Relaxed crystal structures

YCu2Te3 (C2/m), relaxed in r2SCAN+rVV10:
{"group": "C2/m", "cell": {"a": 21.337, "b": 4.074, "c": 7.522, "beta": 100.24}, "sites": [["Y", "4i", 0.1524, 0, 0.0268], ["Cu", "4i", 0.2112, 0, 0.416], ["Cu", "4i", 0.4504, 0, 0.8563], ["Te", "4i", 0.0883, 0, 0.3523], ["Te", "4i", 0.2486, 0, 0.7596], ["Te", "4i", 0.4308, 0, 0.1879]]}

YCu2Te3 (C2/m), relaxed in PBEsol:
{"group": "C2/m", "cell": {"a": 21.069, "b": 3.996, "c": 7.537, "beta": 100.39}, "sites": [["Y", "4i", 0.1525, 0, 0.0305], ["Cu", "4i", 0.2119, 0, 0.4164], ["Cu", "4i", 0.4501, 0, 0.8622], ["Te", "4i", 0.0877, 0, 0.3514], ["Te", "4i", 0.2468, 0, 0.759], ["Te", "4i", 0.4313, 0, 0.192]]}

Al6Ge5 (R-3c), relaxed in r2SCAN+rVV10:
{"group": "R-3c", "cell": {"a": 11.427, "c": 11.643}, "sites": [["Al", "36f", 0.0762, 0.2389, 0.4092], ["Ge", "12c", 0, 0, 0.1436], ["Ge", "18e", 0.3498, 0, 0.25]]}

Al2GeTe (Pmc21), relaxed in r2SCAN+rVV10:
{"group": "Pmc2_1", "cell": {"a": 4.207, "b": 7.268, "c": 6.93}, "sites": [["Al", "2a", 0, 0.3078, 0], ["Al", "2b", 0.5, 0.8665, 0.0415], ["Te", "2a", 0, 0.3307, 0.3947], ["Ge", "2b", 0.5, 0.8272, 0.3932]]}
